Relaxed surfaces of CdBr2 (R-3m)

Miller indices refer to the conventional cell with roughly a = 4.0 Å, c = 38.0 Å. A slab's termination, or an adsorbate's site, needn't be the most stable one. Unless it was free, the lattice is the bulk crystal's, which may come from another functional.

A (0001) slab (4 Br and 2 Cd atoms), relaxed in r2SCAN+rVV10 with the first 2 atoms held:
6
Lattice="3.9705 0 0 -1.9853 3.4386 0 0 0 23.6551" pbc="T T F"
Br 0 2.292 10.299
Br 0 0 13.356
Br 0 0 7.152
Cd 1.985 1.146 8.727
Cd 0 2.292 14.929
Br 1.985 1.146 16.504

A (0001) slab (8 Br and 4 Cd atoms), relaxed in r2SCAN+rVV10 with the first 6 atoms held:
12
Lattice="3.9705 0 0 -1.9853 3.4386 0 0 0 35.987" pbc="T T F"
Br 0 0 13.356
Cd 0 2.292 14.911
Br 1.985 1.146 16.465
Br 0 2.292 19.522
Cd 0 0 21.077
Br 1.985 1.146 22.631
Br 0 0 7.038
Cd 1.985 1.146 8.613
Br 0 2.292 10.184
Br 0 2.292 25.803
Cd 1.985 1.146 27.375
Br 0 0 28.95
